Relaxed structures from a DFT study of Si(OEt)4 adsorbed on amorphous Al2O3 with 7.2 F per nm²

They can include metastable forms and reference structures, such as a clean host or a free molecule. Learned potentials proposed many of the starting structures, and made any amorphous part.

A slab (Al72C8F16H32O110Si), relaxed in r2SCAN+rVV10 with the first 104 atoms held:
239
Lattice="14.9465 0 0 -0.4733 14.8365 0 0 0 35" pbc="T T F"
H 10.179 3.767 5
H 2.469 11.185 5
H 1.038 0.044 5.199
H 8.275 7.462 5.199
H 3.041 3.541 5.731
H 10.277 10.959 5.731
O 0.355 0.411 5.761
O 10.582 3.503 5.829
O 7.592 7.829 5.761
O 2.872 10.921 5.829
H 12.92 3.476 6.071
H 5.21 10.895 6.071
O 3.419 3.941 6.52
O 10.655 11.36 6.52
H 5.532 0.909 6.611
H 12.769 8.327 6.611
O 12.959 4.206 6.703
H 6.51 6.627 6.696
O 5.249 11.624 6.703
H 13.746 14.045 6.696
O 0.907 3.279 6.923
O 9.609 5.759 6.856
O 8.144 10.697 6.923
O 1.899 13.177 6.856
O 2.869 1.349 7.008
O 5.553 1.782 7.013
O 10.105 8.767 7.008
O 12.79 9.2 7.013
O 9.796 0.95 7.106
Al 0.861 1.464 7.097
Al 9.611 2.621 7.104
O 7.967 3.343 7.13
Al 11.228 4.802 7.081
O 2.086 8.368 7.106
Al 8.097 8.883 7.097
Al 1.901 10.039 7.104
O 0.257 10.761 7.13
Al 3.518 12.22 7.081
O 6.423 5.827 7.281
O 13.659 13.245 7.281
Al 8.091 5.105 7.485
Al 0.382 12.523 7.485
Al 4.02 2.601 7.626
O 11.853 6.381 7.639
Al 11.257 10.019 7.626
O 4.143 13.8 7.639
O 14.057 1.818 7.656
O 6.348 9.236 7.656
Al 2.06 4.405 7.78
Al 10.14 7.227 7.85
Al 9.296 11.824 7.78
Al 2.43 14.646 7.85
Al 14.329 3.701 7.858
Al 6.62 11.12 7.858
O 3.364 5.818 8.201
O 10.601 13.236 8.201
Al 6.812 2.434 8.336
O 10.482 3.667 8.326
Al 14.049 9.853 8.336
O 2.772 11.086 8.326
Al 10.332 0.011 8.432
O 1.192 0.202 8.424
Al 2.622 7.429 8.432
O 8.428 7.62 8.424
O 5.396 3.583 8.509
O 0.506 5.039 8.528
Al 5.085 5.312 8.5
O 12.633 11.001 8.509
O 7.743 12.458 8.528
Al 12.322 12.73 8.5
O 2.82 3.28 8.972
O 10.057 10.698 8.972
Al 12.64 7.015 9.114
Al 4.93 14.433 9.114
O 6.635 0.832 9.174
Al 13.199 1.683 9.16
O 8.344 5.219 9.245
O 13.872 8.251 9.174
Al 5.489 9.102 9.16
O 0.634 12.637 9.245
O 11.574 0.961 9.329
O 3.864 8.38 9.329
O 13.266 3.426 9.36
O 5.556 10.844 9.36
O 3.74 0.205 9.503
O 10.977 7.623 9.503
O 8.234 2.634 9.619
O 0.524 10.053 9.619
Al 7.493 6.851 9.739
O 1.411 7.275 9.674
Al -0.216 14.27 9.739
O 8.648 14.694 9.674
Al 9.451 3.925 9.782
Al 1.741 11.344 9.782
O 5.783 6.028 9.955
O 13.02 13.446 9.955
O 13.334 5.786 10.122
O 5.624 13.205 10.122
Al 0.323 5.853 10.183
Al 7.559 13.271 10.183
O 14.385 0.993 10.252
O 6.675 8.411 10.252
Al 7.978 1.094 10.604
Al 0.268 8.512 10.604
Al 2.64 3.569 10.685
Al 12.523 4.329 10.689
Al 9.877 10.992 10.683
Al 4.818 11.753 10.709
O 10.738 4.412 10.887
O 3.038 11.823 10.88
Al 2.874 0.309 11.044
Al 11.03 0.937 11.046
Al 10.112 7.735 11.043
Al 3.318 8.354 11.041
O 1.099 4.453 11.209
O 8.531 6.927 11.228
O 8.334 11.866 11.21
O 0.816 14.354 11.223
O 9.528 1.714 11.536
O 2.743 2.004 11.47
O 1.822 9.128 11.53
O 9.972 9.427 11.475
O 7.22 14.527 11.639
O 12.342 2.002 11.665
O 3.975 4.27 11.655
Al 5.171 5.688 11.682
O -0.038 7.124 11.651
O 4.63 9.417 11.657
O 11.2 11.696 11.669
Al 12.425 13.11 11.694
Al 13.99 1.239 11.907
Al 6.263 8.657 11.903
O 3.693 6.894 11.98
O 10.938 14.318 11.993
O 11.171 6.812 12.11
O 3.47 14.227 12.095
O 5.384 1.928 12.316
O 6.654 4.774 12.317
O 12.596 9.356 12.321
O 13.884 12.182 12.343
O 12.673 4.552 12.507
O 4.975 11.961 12.529
O 6.18 7.079 12.588
O 13.439 14.497 12.596
Al 10.839 5.005 12.696
Al 7.773 6.256 12.747
Al 3.157 12.45 12.718
F 1.38 12.385 12.829
Al 0.104 13.662 12.768
O 14.382 2.591 12.925
Al 3.723 2.808 12.943
F 9.079 5.009 12.928
O 6.687 9.976 12.94
Al 10.948 10.243 12.948
Al 7.906 11.275 12.947
Al 6.379 3.203 13.043
Al 0.691 3.865 12.963
Al 13.61 10.613 13.065
Al 4.853 0.436 13.212
Al 12.087 7.878 13.216
Al 9.392 2.155 13.275
Al 1.685 9.58 13.263
Al 4.779 10.269 13.335
Al 12.503 2.829 13.367
Al 0.202 7.048 13.389
Al 7.434 14.403 13.369
O 10.747 3.23 13.477
O 3.025 10.652 13.496
O 7.773 2.448 13.625
O 0.036 9.764 13.576
O 2.093 3.153 13.677
Al 3.433 7.179 13.723
O 9.298 10.548 13.692
Al 10.658 14.599 13.73
O 0.042 5.291 13.78
O 7.293 12.675 13.821
O 9.473 0.384 13.859
O 1.783 7.808 13.865
O 8.657 7.199 14.046
O 13.476 7.165 14.031
O 1.019 14.582 14.022
O 5.789 14.595 13.997
O 3.667 1.361 14.086
F 5.003 3.645 14.059
Al 13.147 5.393 14.114
O 10.899 8.782 14.095
F 12.224 11.057 14.075
F 12.134 1.165 14.175
F 4.43 8.579 14.152
O 11.314 5.744 14.373
Al 5.467 12.831 14.395
O 3.612 13.188 14.388
Al 1.943 1.448 14.639
F 3.817 5.903 14.671
Al 9.213 8.887 14.663
F 10.992 13.321 14.696
F 13.02 3.775 14.859
F 5.281 11.072 14.853
Al 9.784 6.257 15.136
Al 2.132 13.702 15.293
F 0.623 2.032 15.498
F 1.11 12.421 15.643
H 6.531 1.558 15.722
F 9.003 4.977 15.84
F 8.087 9.444 15.768
F 2.5 0.402 16.134
F 9.955 7.631 16.145
H 7.222 11.507 16.148
H 8.491 13.685 16.158
O 5.852 13.063 16.293
H 3.028 11.226 16.459
H 4.836 3.193 16.575
C 6.197 1.548 16.76
O 5.127 0.584 16.868
C 7.004 12.296 16.861
H 6.479 3.644 17.049
O 3.3 13.195 17.023
C 8.177 13.205 17.085
C 5.69 2.901 17.185
Si 4.778 13.888 17.285
H 7.046 1.231 17.379
C 3.215 11.766 17.386
H 9.019 12.607 17.439
H 4.186 11.453 17.78
H 6.652 11.846 17.787
H 7.959 13.969 17.834
H 1.169 11.895 17.995
H 5.389 2.898 18.234
C 2.123 11.56 18.397
H 2.046 10.495 18.628
O 5.31 13.629 18.785
H 2.339 12.097 19.321
H 3.608 0.343 19.392
H 6.094 0.691 19.553
C 5.16 14.583 19.856
C 3.713 14.793 20.235
H 3.26 13.861 20.572
H 5.733 14.18 20.691
H 4.121 0.682 21.048

A slab (Al72C8F16H32O110Si), relaxed in r2SCAN+rVV10 with the first 104 atoms held:
239
Lattice="14.9465 0 0 -0.4733 14.8365 0 0 0 35" pbc="T T F"
H 10.179 3.767 5
H 2.469 11.185 5
H 1.038 0.044 5.199
H 8.275 7.462 5.199
H 3.041 3.541 5.731
H 10.277 10.959 5.731
O 0.355 0.411 5.761
O 10.582 3.503 5.829
O 7.592 7.829 5.761
O 2.872 10.921 5.829
H 12.92 3.476 6.071
H 5.21 10.895 6.071
O 3.419 3.941 6.52
O 10.655 11.36 6.52
H 5.532 0.909 6.611
H 12.769 8.327 6.611
O 12.959 4.206 6.703
H 6.51 6.627 6.696
O 5.249 11.624 6.703
H 13.746 14.045 6.696
O 0.907 3.279 6.923
O 9.609 5.759 6.856
O 8.144 10.697 6.923
O 1.899 13.177 6.856
O 2.869 1.349 7.008
O 5.553 1.782 7.013
O 10.105 8.767 7.008
O 12.79 9.2 7.013
O 9.796 0.95 7.106
Al 0.861 1.464 7.097
Al 9.611 2.621 7.104
O 7.967 3.343 7.13
Al 11.228 4.802 7.081
O 2.086 8.368 7.106
Al 8.097 8.883 7.097
Al 1.901 10.039 7.104
O 0.257 10.761 7.13
Al 3.518 12.22 7.081
O 6.423 5.827 7.281
O 13.659 13.245 7.281
Al 8.091 5.105 7.485
Al 0.382 12.523 7.485
Al 4.02 2.601 7.626
O 11.853 6.381 7.639
Al 11.257 10.019 7.626
O 4.143 13.8 7.639
O 14.057 1.818 7.656
O 6.348 9.236 7.656
Al 2.06 4.405 7.78
Al 10.14 7.227 7.85
Al 9.296 11.824 7.78
Al 2.43 14.646 7.85
Al 14.329 3.701 7.858
Al 6.62 11.12 7.858
O 3.364 5.818 8.201
O 10.601 13.236 8.201
Al 6.812 2.434 8.336
O 10.482 3.667 8.326
Al 14.049 9.853 8.336
O 2.772 11.086 8.326
Al 10.332 0.011 8.432
O 1.192 0.202 8.424
Al 2.622 7.429 8.432
O 8.428 7.62 8.424
O 5.396 3.583 8.509
O 0.506 5.039 8.528
Al 5.085 5.312 8.5
O 12.633 11.001 8.509
O 7.743 12.458 8.528
Al 12.322 12.73 8.5
O 2.82 3.28 8.972
O 10.057 10.698 8.972
Al 12.64 7.015 9.114
Al 4.93 14.433 9.114
O 6.635 0.832 9.174
Al 13.199 1.683 9.16
O 8.344 5.219 9.245
O 13.872 8.251 9.174
Al 5.489 9.102 9.16
O 0.634 12.637 9.245
O 11.574 0.961 9.329
O 3.864 8.38 9.329
O 13.266 3.426 9.36
O 5.556 10.844 9.36
O 3.74 0.205 9.503
O 10.977 7.623 9.503
O 8.234 2.634 9.619
O 0.524 10.053 9.619
Al 7.493 6.851 9.739
O 1.411 7.275 9.674
Al -0.216 14.27 9.739
O 8.648 14.694 9.674
Al 9.451 3.925 9.782
Al 1.741 11.344 9.782
O 5.783 6.028 9.955
O 13.02 13.446 9.955
O 13.334 5.786 10.122
O 5.624 13.205 10.122
Al 0.323 5.853 10.183
Al 7.559 13.271 10.183
O 14.385 0.993 10.252
O 6.675 8.411 10.252
Al 7.978 1.094 10.604
Al 0.268 8.512 10.604
Al 2.639 3.569 10.683
Al 12.523 4.329 10.688
Al 9.877 10.991 10.683
Al 4.815 11.755 10.709
O 10.738 4.412 10.887
O 3.035 11.826 10.883
Al 2.874 0.307 11.044
Al 11.028 0.937 11.045
Al 10.111 7.734 11.042
Al 3.317 8.354 11.041
O 1.098 4.453 11.207
O 8.53 6.926 11.229
O 8.335 11.865 11.209
O 0.816 14.352 11.226
O 9.529 1.716 11.536
O 2.74 2.004 11.467
O 1.821 9.127 11.53
O 9.973 9.426 11.475
O 7.225 14.526 11.638
O 12.341 2.002 11.665
O 3.972 4.27 11.657
Al 5.171 5.687 11.684
O -0.038 7.124 11.651
O 4.629 9.417 11.656
O 11.2 11.695 11.669
Al 12.424 13.109 11.693
Al 13.987 1.238 11.906
Al 6.263 8.658 11.902
O 3.692 6.893 11.981
O 10.94 14.318 11.99
O 11.171 6.811 12.11
O 3.467 14.227 12.1
O 5.382 1.934 12.318
O 6.647 4.773 12.33
O 12.596 9.354 12.32
O 13.884 12.182 12.343
O 12.674 4.552 12.506
O 4.972 11.962 12.528
O 6.179 7.08 12.588
O 13.438 14.496 12.597
Al 10.838 5.004 12.695
Al 7.771 6.256 12.749
Al 3.158 12.452 12.726
F 1.379 12.387 12.846
Al 0.101 13.66 12.77
O 14.383 2.59 12.924
Al 3.723 2.809 12.937
F 9.078 5.01 12.928
O 6.688 9.976 12.938
Al 10.948 10.242 12.947
Al 7.907 11.274 12.946
Al 0.687 3.868 12.958
Al 6.378 3.201 13.06
Al 13.61 10.612 13.064
Al 4.857 0.438 13.212
Al 12.087 7.876 13.216
Al 9.393 2.154 13.277
Al 1.686 9.58 13.263
Al 4.779 10.271 13.333
Al 12.502 2.83 13.366
Al 0.202 7.049 13.389
Al 7.435 14.404 13.37
O 10.747 3.231 13.477
O 3.025 10.654 13.495
O 7.775 2.449 13.627
O 0.037 9.767 13.578
O 2.089 3.153 13.672
Al 3.434 7.181 13.724
O 9.299 10.547 13.692
Al 10.661 14.6 13.727
O 0.042 5.291 13.78
O 7.298 12.673 13.82
O 9.477 0.382 13.856
O 1.783 7.809 13.866
O 8.656 7.2 14.047
O 13.476 7.166 14.032
O 1.011 14.577 14.034
O 5.789 14.585 13.977
O 3.655 1.358 14.072
F 4.996 3.636 14.076
Al 13.146 5.394 14.113
O 10.899 8.78 14.095
F 12.224 11.055 14.075
F 12.138 1.165 14.174
F 4.43 8.581 14.152
O 11.314 5.745 14.372
Al 5.471 12.833 14.398
O 3.613 13.192 14.403
Al 1.926 1.451 14.615
F 3.816 5.904 14.674
Al 9.213 8.888 14.663
F 11 13.32 14.689
F 5.287 11.073 14.844
F 13.021 3.776 14.858
Al 9.785 6.258 15.136
Al 2.142 13.715 15.303
F 0.616 2.031 15.493
F 1.132 12.445 15.712
F 9.008 4.977 15.84
F 8.088 9.444 15.771
H 8.596 13.251 15.952
F 2.521 0.438 16.122
F 9.957 7.632 16.146
H 4.278 2.242 16.32
H 7.037 11.362 16.29
O 5.841 13.064 16.29
H 6.708 2.862 16.417
H 2.956 10.745 16.383
O 5.421 0.596 16.689
C 6.938 12.256 16.899
C 8.22 13.04 16.951
C 4.928 1.881 17.115
O 3.299 13.314 17.091
C 6.089 2.823 17.314
Si 4.806 13.959 17.268
H 4.384 10.782 17.433
C 3.297 10.879 17.409
H 5.717 3.829 17.511
H 8.975 12.432 17.454
H 8.111 13.976 17.5
H 6.593 11.968 17.891
C 2.835 12.209 17.946
H 1.751 12.283 17.937
H 4.327 1.766 18.023
H 2.875 10.08 18.023
H 6.72 2.522 18.154
O 5.198 13.763 18.818
H 7.182 0.356 18.876
H 3.209 12.402 18.951
C 6.199 14.494 19.546
H 6.934 13.768 19.901
H 5.32 1.136 20.333
C 6.033 0.394 20.696
H 6.798 0.912 21.278
H 5.035 14.537 21.353

A slab (Al72C8F16H32O110Si), relaxed in r2SCAN+rVV10 with the first 104 atoms held:
239
Lattice="14.9465 0 0 -0.4733 14.8365 0 0 0 35" pbc="T T F"
H 10.179 3.767 5
H 2.469 11.185 5
H 1.038 0.044 5.199
H 8.275 7.462 5.199
H 3.041 3.541 5.731
H 10.277 10.959 5.731
O 0.355 0.411 5.761
O 10.582 3.503 5.829
O 7.592 7.829 5.761
O 2.872 10.921 5.829
H 12.92 3.476 6.071
H 5.21 10.895 6.071
O 3.419 3.941 6.52
O 10.655 11.36 6.52
H 5.532 0.909 6.611
H 12.769 8.327 6.611
O 12.959 4.206 6.703
H 6.51 6.627 6.696
O 5.249 11.624 6.703
H 13.746 14.045 6.696
O 0.907 3.279 6.923
O 9.609 5.759 6.856
O 8.144 10.697 6.923
O 1.899 13.177 6.856
O 2.869 1.349 7.008
O 5.553 1.782 7.013
O 10.105 8.767 7.008
O 12.79 9.2 7.013
O 9.796 0.95 7.106
Al 0.861 1.464 7.097
Al 9.611 2.621 7.104
O 7.967 3.343 7.13
Al 11.228 4.802 7.081
O 2.086 8.368 7.106
Al 8.097 8.883 7.097
Al 1.901 10.039 7.104
O 0.257 10.761 7.13
Al 3.518 12.22 7.081
O 6.423 5.827 7.281
O 13.659 13.245 7.281
Al 8.091 5.105 7.485
Al 0.382 12.523 7.485
Al 4.02 2.601 7.626
O 11.853 6.381 7.639
Al 11.257 10.019 7.626
O 4.143 13.8 7.639
O 14.057 1.818 7.656
O 6.348 9.236 7.656
Al 2.06 4.405 7.78
Al 10.14 7.227 7.85
Al 9.296 11.824 7.78
Al 2.43 14.646 7.85
Al 14.329 3.701 7.858
Al 6.62 11.12 7.858
O 3.364 5.818 8.201
O 10.601 13.236 8.201
Al 6.812 2.434 8.336
O 10.482 3.667 8.326
Al 14.049 9.853 8.336
O 2.772 11.086 8.326
Al 10.332 0.011 8.432
O 1.192 0.202 8.424
Al 2.622 7.429 8.432
O 8.428 7.62 8.424
O 5.396 3.583 8.509
O 0.506 5.039 8.528
Al 5.085 5.312 8.5
O 12.633 11.001 8.509
O 7.743 12.458 8.528
Al 12.322 12.73 8.5
O 2.82 3.28 8.972
O 10.057 10.698 8.972
Al 12.64 7.015 9.114
Al 4.93 14.433 9.114
O 6.635 0.832 9.174
Al 13.199 1.683 9.16
O 8.344 5.219 9.245
O 13.872 8.251 9.174
Al 5.489 9.102 9.16
O 0.634 12.637 9.245
O 11.574 0.961 9.329
O 3.864 8.38 9.329
O 13.266 3.426 9.36
O 5.556 10.844 9.36
O 3.74 0.205 9.503
O 10.977 7.623 9.503
O 8.234 2.634 9.619
O 0.524 10.053 9.619
Al 7.493 6.851 9.739
O 1.411 7.275 9.674
Al -0.216 14.27 9.739
O 8.648 14.694 9.674
Al 9.451 3.925 9.782
Al 1.741 11.344 9.782
O 5.783 6.028 9.955
O 13.02 13.446 9.955
O 13.334 5.786 10.122
O 5.624 13.205 10.122
Al 0.323 5.853 10.183
Al 7.559 13.271 10.183
O 14.385 0.993 10.252
O 6.675 8.411 10.252
Al 7.978 1.094 10.604
Al 0.268 8.512 10.604
Al 2.64 3.569 10.684
Al 12.524 4.329 10.688
Al 9.878 10.992 10.683
Al 4.815 11.755 10.707
O 10.738 4.412 10.887
O 3.036 11.827 10.88
Al 2.876 0.308 11.045
Al 11.03 0.937 11.046
Al 10.113 7.735 11.043
Al 3.317 8.354 11.04
O 1.099 4.453 11.208
O 8.532 6.928 11.228
O 8.335 11.868 11.211
O 0.817 14.353 11.224
O 9.529 1.713 11.535
O 2.744 2.004 11.47
O 1.821 9.128 11.53
O 9.973 9.427 11.476
O 7.219 14.529 11.642
O 12.343 2.002 11.665
O 3.976 4.27 11.652
Al 5.17 5.689 11.681
O -0.037 7.124 11.651
O 4.63 9.417 11.655
O 11.2 11.696 11.671
Al 12.427 13.11 11.695
Al 13.99 1.239 11.907
Al 6.263 8.657 11.902
O 3.693 6.894 11.981
O 10.939 14.319 11.994
O 11.171 6.812 12.11
O 3.47 14.228 12.1
O 5.383 1.926 12.317
O 6.656 4.775 12.309
O 12.597 9.356 12.322
O 13.885 12.183 12.344
O 12.674 4.552 12.506
O 4.974 11.963 12.525
O 6.18 7.079 12.589
O 13.441 14.497 12.597
Al 10.84 5.005 12.695
Al 7.774 6.256 12.745
Al 3.161 12.453 12.723
F 1.382 12.387 12.839
Al 0.106 13.663 12.771
O 14.382 2.592 12.923
Al 3.722 2.808 12.941
F 9.08 5.008 12.927
O 6.688 9.977 12.937
Al 10.948 10.243 12.949
Al 7.906 11.277 12.948
Al 6.38 3.205 13.033
Al 0.691 3.865 12.962
Al 13.61 10.614 13.066
Al 4.856 0.434 13.218
Al 12.088 7.877 13.217
Al 9.392 2.156 13.274
Al 1.685 9.582 13.262
Al 4.779 10.273 13.328
Al 12.503 2.829 13.367
Al 0.203 7.048 13.389
Al 7.433 14.405 13.372
O 10.747 3.23 13.477
O 3.025 10.656 13.492
O 7.773 2.454 13.618
O 0.037 9.769 13.579
O 2.093 3.151 13.675
Al 3.434 7.183 13.724
O 9.296 10.545 13.694
Al 10.658 14.6 13.731
O 0.043 5.29 13.78
O 7.295 12.677 13.825
O 9.473 0.385 13.859
O 1.783 7.81 13.864
F 5.002 3.657 14.049
O 8.658 7.194 14.047
O 13.477 7.165 14.031
O 1.024 14.578 14.027
O 5.793 14.601 14.011
O 3.67 1.363 14.09
Al 13.148 5.393 14.113
O 10.899 8.78 14.096
F 12.223 11.057 14.076
F 12.135 1.165 14.175
F 4.43 8.584 14.15
O 11.316 5.743 14.371
Al 5.474 12.836 14.414
O 3.62 13.197 14.399
Al 1.94 1.448 14.637
F 3.816 5.908 14.674
Al 9.213 8.883 14.661
F 10.99 13.32 14.694
F 5.283 11.075 14.84
F 13.021 3.775 14.858
Al 9.786 6.251 15.136
Al 2.144 13.706 15.306
F 0.615 2.032 15.489
H 5.728 2.076 15.663
F 1.125 12.434 15.686
F 9.013 4.964 15.837
F 8.088 9.43 15.772
F 2.495 0.414 16.136
F 9.959 7.622 16.147
H 7.808 0.787 16.194
H 2.897 10.706 16.236
H 7.06 11.343 16.187
H 8.593 13.322 16.186
O 5.869 13.048 16.307
C 5.934 1.736 16.675
H 7.934 2.473 16.7
O 5.141 0.561 16.872
C 7.413 1.531 16.886
C 6.927 12.156 16.891
C 8.203 12.912 17.118
O 3.308 13.228 17.079
H 4.346 10.646 17.254
C 3.263 10.774 17.26
Si 4.81 13.885 17.306
H 5.54 2.492 17.36
H 8.947 12.207 17.494
H 2.829 9.957 17.841
H 6.518 11.759 17.818
H 8.081 13.711 17.85
H 7.637 1.212 17.908
C 2.85 12.085 17.879
H 1.769 12.181 17.917
O 5.339 13.628 18.809
H 3.263 12.204 18.88
H 3.605 0.291 19.422
H 6.081 0.698 19.57
C 5.172 14.58 19.878
C 3.722 14.76 20.265
H 3.288 13.824 20.616
H 5.76 14.194 20.711
H 4.119 0.655 21.071
